Relaxed crystal structures

K2Li2PbO4 (P-1), relaxed in r2SCAN:
{"group": "P-1", "cell": {"a": 5.921, "b": 5.728, "c": 8.959, "alpha": 80.42, "beta": 70.04, "gamma": 82.57}, "sites": [["Li", "2i", 0.3075, 0.9153, 0.0797], ["Li", "2i", 1.0806, 0.318, 0.058], ["K", "2i", 0.4473, 0.3487, 0.2034], ["K", "2i", 0.2259, 0.7828, 0.4782], ["Pb", "2i", 0.8448, 0.8053, 0.247], ["O", "2i", 0.043, 1.0862, 0.2362], ["O", "2i", 0.703, 0.7003, 0.4861], ["O", "2i", 0.6112, 0.8447, 0.1129], ["O", "2i", 0.1329, 0.6353, 0.0786]]}

K2PbO3 (C2/m), relaxed in r2SCAN:
{"group": "C2/m", "cell": {"a": 6.034, "b": 10.431, "c": 6.554, "beta": 108.38}, "sites": [["Pb", "4g", 0, 0.1673, 0], ["K", "2b", 0, 0.5, 0], ["K", "2c", 0, 0, 0.5], ["K", "4h", 0, 0.6544, 0.5], ["O", "4i", 0.1835, 0, 0.1967], ["O", "8j", 0.2618, 0.3071, 0.1998]]}
